Relaxed surfaces of MoTa3W12N24 (P-31m)

Miller indices refer to the conventional cell with roughly a = 5.0 Å, c = 20.3 Å. A slab's termination, or an adsorbate's site, needn't be the most stable one. Unless it was free, the lattice is the bulk crystal's, which may come from another functional.

A (0001) slab with MoN2 beyond the crystal's formula (Mo2N26Ta3W12), relaxed in PBEsol:
43
Lattice="4.9891 0 0 -2.4946 4.3207 0 0 0 37.6173" pbc="T T F"
N 0 0 7.106
Mo 0 0 8.754
N 1.645 0 9.885
N -0.823 1.425 9.885
N 1.671 2.895 9.885
W 3.285 0 11.137
W 0.851 1.475 11.137
W -1.643 2.845 11.137
N 1.617 0 12.386
N -0.809 1.401 12.386
N 1.685 2.92 12.386
Ta 4.989 0 13.725
N 3.366 0 15.005
N 0.811 1.406 15.005
N -1.683 2.915 15.005
W 1.721 0 16.255
W -0.861 1.49 16.255
W 1.634 2.83 16.255
N 3.37 0 17.499
N 0.809 1.402 17.499
N -1.685 2.919 17.499
Ta 0 0 18.809
N 1.619 0 20.118
N -0.809 1.402 20.118
N 1.685 2.919 20.118
W 3.269 0 21.362
W 0.861 1.49 21.362
W -1.634 2.83 21.362
N 1.623 0 22.612
N -0.811 1.406 22.612
N 1.683 2.915 22.612
Ta 0.001 0 23.892
N 3.372 0 25.232
N 0.809 1.401 25.231
N -1.685 2.92 25.231
W 1.704 0 26.48
W -0.851 1.475 26.48
W 1.643 2.845 26.48
N 3.344 0 27.732
N 0.823 1.425 27.732
N -1.671 2.895 27.732
Mo 0 0 28.864
N 0 0 30.511

A (0001) slab with N2 beyond the crystal's formula (Mo2N50Ta6W24), relaxed in PBEsol:
82
Lattice="4.9891 0 0 0 8.6414 0 0 0 37.6173" pbc="T T F"
N 0.027 0 7.089
Mo 0.016 0 8.738
N 1.645 0 9.887
N 4.182 1.409 9.877
N 4.182 7.233 9.877
N 1.713 2.88 9.995
N 4.173 4.321 9.98
N 1.713 5.762 9.995
W 3.283 0 11.133
W 0.859 1.478 11.14
W 3.348 2.852 11.093
W 0.81 4.321 11.056
W 3.348 5.79 11.093
W 0.859 7.164 11.14
N 1.624 0 12.388
N 4.178 1.403 12.372
N 1.693 2.914 12.405
N 4.108 4.321 12.385
N 1.693 5.728 12.405
N 4.178 7.238 12.372
Ta 4.984 0 13.704
Ta 2.497 4.321 13.653
N 3.37 0 15.003
N 0.809 1.402 15.005
N 3.301 2.927 15.018
N 0.884 4.321 15.017
N 3.301 5.714 15.018
N 0.809 7.24 15.005
W 1.722 0 16.253
W 4.127 1.493 16.251
W 1.634 2.829 16.251
W 4.219 4.321 16.252
W 1.634 5.813 16.251
W 4.127 7.148 16.251
N 3.373 0 17.491
N 0.807 1.398 17.494
N 3.305 2.917 17.502
N 0.877 4.321 17.503
N 3.305 5.724 17.502
N 0.807 7.244 17.494
Ta 0 0 18.819
Ta 2.495 4.321 18.799
N 1.617 0 20.114
N 4.179 1.403 20.115
N 1.687 2.923 20.123
N 4.111 4.321 20.126
N 1.687 5.718 20.123
N 4.179 7.238 20.115
W 3.265 0 21.366
W 0.861 1.492 21.366
W 3.357 2.827 21.366
W 0.773 4.321 21.365
W 3.357 5.814 21.366
W 0.861 7.149 21.366
N 1.61 0 22.6
N 4.183 1.394 22.599
N 1.686 2.919 22.612
N 4.114 4.321 22.614
N 1.686 5.722 22.612
N 4.183 7.248 22.599
Ta 2.5 4.321 23.914
Ta 4.987 0 23.964
N 3.376 0 25.233
N 0.802 1.407 25.212
N 3.306 2.917 25.245
N 0.871 4.321 25.23
N 3.306 5.724 25.245
N 0.802 7.235 25.212
W 4.136 1.469 26.524
W 1.636 2.843 26.477
W 4.201 4.321 26.485
W 1.636 5.798 26.477
W 4.136 7.172 26.524
W 1.684 0 26.561
N 3.311 0 27.637
N 0.781 1.441 27.622
N 0.781 7.2 27.622
N 3.301 2.912 27.741
N 0.85 4.321 27.73
N 3.301 5.729 27.741
Mo 2.478 4.321 28.879
N 2.467 4.321 30.529

A (0001) slab with N34Ta6W16 beyond the crystal's formula (Mo2N82Ta12W40), relaxed in PBEsol:
136
Lattice="4.9891 0 0 0 8.6414 0 0 0 53.0081" pbc="T T F"
N 1.98 6.233 7.478
W 2.96 5.022 8.624
N 4.689 5.483 8.848
W 0.946 6.818 8.904
N 0.288 8.446 9.544
N 2.606 3.5 9.562
N 2.18 6.03 10.087
Ta 2.445 4.315 11.395
Ta 0.022 8.64 11.44
N 3.341 0 12.495
N 0.823 1.432 12.509
N 3.313 2.898 12.524
N 0.832 4.318 12.501
N 3.325 5.714 12.541
N 0.813 7.22 12.518
W 1.705 0.001 13.801
W 4.131 1.483 13.802
W 1.642 2.844 13.799
W 4.192 4.315 13.812
W 1.641 5.797 13.8
W 4.129 7.159 13.802
N 3.372 -0.001 15.034
N 0.805 1.396 15.037
N 3.295 2.92 15.049
N 0.877 4.32 15.037
N 3.296 5.717 15.05
N 0.802 7.246 15.039
Ta 4.987 0 16.424
Ta 2.488 4.321 16.426
N 1.625 0 17.659
N 4.169 1.412 17.66
N 1.673 2.909 17.662
N 4.119 4.321 17.662
N 1.673 5.733 17.661
N 4.169 7.231 17.659
W 3.267 0 18.919
W 0.853 1.488 18.919
W 3.348 2.833 18.92
W 0.771 4.321 18.921
W 3.348 5.809 18.919
W 0.853 7.154 18.919
N 1.616 0 20.164
N 4.174 1.403 20.165
N 1.68 2.918 20.166
N 4.11 4.321 20.165
N 1.68 5.724 20.165
N 4.174 7.239 20.164
Ta 4.986 0 21.473
Ta 2.491 4.321 21.473
N 3.363 0 22.778
N 0.81 1.407 22.778
N 3.305 2.915 22.778
N 0.868 4.321 22.778
N 3.305 5.727 22.778
N 0.81 7.235 22.778
W 1.712 0 24.032
W 4.131 1.484 24.032
W 1.636 2.837 24.032
W 4.207 4.321 24.032
W 1.636 5.805 24.032
W 4.131 7.157 24.032
N 3.364 0 25.282
N 0.811 1.407 25.282
N 3.305 2.914 25.282
N 0.87 4.321 25.282
N 3.305 5.727 25.282
N 0.811 7.235 25.282
Mo 0 0 26.504
Mo 2.495 4.321 26.504
N 1.625 0 27.726
N 4.178 1.406 27.726
N 1.684 2.914 27.726
N 4.119 4.321 27.726
N 1.684 5.727 27.726
N 4.178 7.235 27.726
W 3.277 0 28.976
W 0.858 1.484 28.976
W 3.353 2.836 28.976
W 0.782 4.32 28.976
W 3.353 5.805 28.976
W 0.858 7.157 28.976
N 1.626 0 30.23
N 4.179 1.406 30.23
N 1.684 2.914 30.23
N 4.121 4.32 30.23
N 1.684 5.727 30.23
N 4.179 7.235 30.23
Ta 0.003 0 31.535
Ta 2.498 4.32 31.535
N 3.373 0 32.844
N 0.815 1.402 32.844
N 3.309 2.917 32.843
N 0.879 4.32 32.843
N 3.31 5.724 32.843
N 0.815 7.239 32.843
W 1.722 0 34.089
W 4.136 1.487 34.089
W 1.641 2.833 34.089
W 4.218 4.32 34.088
W 1.641 5.808 34.088
W 4.136 7.154 34.089
N 3.364 0 35.349
N 0.82 1.411 35.349
N 3.316 2.909 35.347
N 0.871 4.321 35.347
N 3.316 5.732 35.346
N 0.82 7.23 35.348
Ta 0.002 0 36.584
Ta 2.501 4.32 36.583
N 1.617 0.001 37.974
N 4.187 1.395 37.969
N 1.693 2.924 37.958
N 4.112 4.322 37.971
N 1.694 5.721 37.959
N 4.184 7.245 37.971
W 0.861 1.483 39.206
W 3.348 2.845 39.208
W 0.797 4.327 39.196
W 3.347 5.798 39.21
W 0.858 7.159 39.206
W 3.284 8.64 39.207
N 1.648 0 40.513
N 4.176 1.422 40.49
N 1.665 2.927 40.467
N 4.157 4.323 40.507
N 1.676 5.743 40.484
N 4.166 7.21 40.5
Ta 4.967 0.001 41.568
Ta 2.544 4.327 41.613
N 2.809 2.611 42.921
N 2.383 5.141 43.446
N 4.701 0.195 43.464
W 4.043 1.823 44.104
N 0.301 3.158 44.16
W 2.029 3.619 44.384
N 3.01 2.408 45.53

A (0001) slab with N30Ta6W14 beyond the crystal's formula (Mo2N78Ta12W38), relaxed in PBEsol:
130
Lattice="4.9891 0 0 0 8.6414 0 0 0 50.5069" pbc="T T F"
W 3.43 6.168 7.956
N 4.33 7.709 8.494
N 4.085 4.661 8.683
N 1.895 6.066 8.844
Ta 2.598 4.559 10.097
Ta 4.91 8.451 10.187
N 0.806 1.368 11.186
N 3.315 2.936 11.214
N 0.881 4.35 11.265
N 0.799 7.179 11.338
N 3.327 8.601 11.283
N 3.326 5.775 11.364
W 4.129 1.487 12.505
W 1.646 2.839 12.485
W 4.216 4.305 12.545
W 1.694 -0.001 12.557
W 1.634 5.783 12.599
W 4.128 7.165 12.629
N 0.797 1.411 13.746
N 3.367 0.036 13.8
N 3.292 2.907 13.754
N 0.886 4.277 13.788
N 3.309 5.696 13.831
N 0.81 7.253 13.834
Ta 4.986 0.027 15.171
Ta 2.498 4.293 15.161
N 1.628 0.01 16.412
N 4.174 1.422 16.421
N 1.68 2.9 16.421
N 4.123 4.311 16.413
N 1.682 5.719 16.405
N 4.175 7.242 16.405
W 3.27 0.001 17.67
W 0.858 1.488 17.679
W 3.352 2.833 17.679
W 0.776 4.32 17.669
W 3.354 5.808 17.66
W 0.86 7.153 17.661
N 4.177 1.401 18.921
N 1.683 2.92 18.922
N 4.115 4.326 18.915
N 1.686 5.726 18.909
N 4.181 7.236 18.908
N 1.62 8.636 18.915
Ta 2.495 4.325 20.22
Ta 0 8.637 20.221
N 0.812 1.405 21.527
N 3.306 2.916 21.527
N 0.871 4.322 21.529
N 3.307 5.728 21.529
N 0.812 7.234 21.529
N 3.365 8.64 21.528
W 1.714 0 22.782
W 4.132 1.485 22.781
W 1.638 2.836 22.781
W 4.209 4.321 22.782
W 1.638 5.805 22.783
W 4.132 7.157 22.783
N 3.365 0.001 24.032
N 0.812 1.407 24.031
N 3.306 2.914 24.031
N 0.871 4.32 24.032
N 3.307 5.727 24.033
N 0.812 7.235 24.032
Mo 0 0 25.253
Mo 2.495 4.321 25.253
N 1.624 -0.001 26.475
N 4.177 1.406 26.474
N 1.682 2.914 26.474
N 4.119 4.321 26.475
N 1.683 5.727 26.476
N 4.177 7.235 26.476
W 3.275 0 27.725
W 0.857 1.484 27.724
W 3.351 2.836 27.724
W 0.78 4.32 27.725
W 3.352 5.805 27.726
W 0.857 7.157 27.726
N 1.624 0.001 28.979
N 4.177 1.408 28.978
N 1.683 2.913 28.977
N 4.118 4.319 28.978
N 1.683 5.725 28.979
N 4.177 7.237 28.979
Ta 0 0.005 30.286
Ta 2.495 4.316 30.287
N 3.369 0.005 31.592
N 0.808 1.405 31.599
N 3.303 2.916 31.598
N 0.874 4.315 31.592
N 3.306 5.722 31.585
N 0.812 7.241 31.586
W 4.13 1.489 32.846
W 1.636 2.833 32.847
W 4.213 4.322 32.838
W 1.637 5.808 32.828
W 4.131 7.153 32.828
W 1.719 8.64 32.837
N 0.814 1.4 34.102
N 3.307 2.922 34.102
N 0.866 4.33 34.094
N 3.309 5.741 34.086
N 0.815 7.22 34.086
N 3.361 8.632 34.095
Ta 2.491 4.348 35.346
Ta 0.003 8.614 35.336
N 4.179 1.388 36.673
N 1.68 2.945 36.676
N 4.103 4.364 36.719
N 1.622 8.606 36.706
N 1.697 5.734 36.753
N 4.193 7.23 36.761
W 3.295 0.001 37.95
W 0.861 1.476 37.878
W 3.355 2.859 37.908
W 0.774 4.336 37.962
W 3.344 5.802 38.022
W 0.86 7.154 38.002
N 1.663 2.866 39.143
N 1.662 0.041 39.224
N 4.19 1.463 39.169
N 4.108 4.291 39.242
N 1.674 5.706 39.293
N 4.183 7.274 39.321
Ta 0.079 0.19 40.32
Ta 2.391 4.083 40.41
N 3.094 2.575 41.663
N 0.904 3.98 41.824
N 0.659 0.932 42.013
W 1.559 2.474 42.551

A (0001) slab with Mo2N2 beyond the crystal's formula (Mo4N50Ta6W24), relaxed in PBEsol:
84
Lattice="4.9891 0 0 0 8.6414 0 0 0 37.6173" pbc="T T F"
N 2.529 4.32 7.085
Mo 2.496 4.321 8.745
Mo 0.016 0 8.965
N 1.715 0 9.782
N 4.16 1.452 9.809
N 1.664 2.884 9.843
N 1.664 5.758 9.843
N 4.16 7.189 9.809
N 4.143 4.321 9.855
W 3.284 0 11.126
W 0.863 1.484 11.12
W 3.338 2.862 11.116
W 0.8 4.321 11.109
W 3.338 5.78 11.116
W 0.863 7.157 11.121
N 1.613 0 12.359
N 4.193 1.385 12.356
N 1.688 2.92 12.366
N 4.098 4.321 12.366
N 1.687 5.721 12.366
N 4.193 7.257 12.357
Ta 4.988 0 13.79
Ta 2.496 4.321 13.785
N 3.354 0 14.988
N 0.818 1.417 14.989
N 3.311 2.906 14.989
N 0.859 4.321 14.99
N 3.311 5.736 14.989
N 0.818 7.225 14.988
W 1.714 0 16.253
W 4.132 1.485 16.253
W 1.638 2.837 16.253
W 4.209 4.321 16.253
W 1.638 5.805 16.253
W 4.132 7.157 16.253
N 3.368 0 17.501
N 0.811 1.404 17.501
N 3.306 2.917 17.501
N 0.873 4.321 17.501
N 3.305 5.725 17.501
N 0.811 7.237 17.501
Ta 0 0 18.809
Ta 2.495 4.321 18.809
N 1.621 0 20.116
N 4.178 1.404 20.116
N 1.684 2.916 20.116
N 4.116 4.321 20.116
N 1.684 5.725 20.116
N 4.178 7.237 20.116
W 3.275 0 21.364
W 0.857 1.484 21.364
W 3.351 2.837 21.364
W 0.781 4.321 21.364
W 3.351 5.804 21.364
W 0.857 7.157 21.364
N 1.635 0 22.629
N 4.171 1.417 22.629
N 1.678 2.906 22.629
N 4.13 4.321 22.628
N 1.678 5.736 22.629
N 4.171 7.225 22.629
Ta 0.001 0 23.827
Ta 2.494 4.321 23.833
N 3.376 0 25.258
N 0.796 1.384 25.26
N 3.302 2.92 25.251
N 0.892 4.321 25.251
N 3.301 5.721 25.252
N 0.796 7.257 25.261
W 1.705 0 26.492
W 4.126 1.484 26.497
W 1.651 2.862 26.501
W 4.189 4.321 26.508
W 1.651 5.78 26.502
W 4.126 7.157 26.497
N 3.274 0 27.835
N 0.829 1.452 27.808
N 3.325 2.884 27.774
N 0.846 4.32 27.762
N 3.325 5.757 27.774
N 0.829 7.189 27.808
Mo 4.973 0 28.652
Mo 2.493 4.321 28.872
N 2.46 4.322 30.532
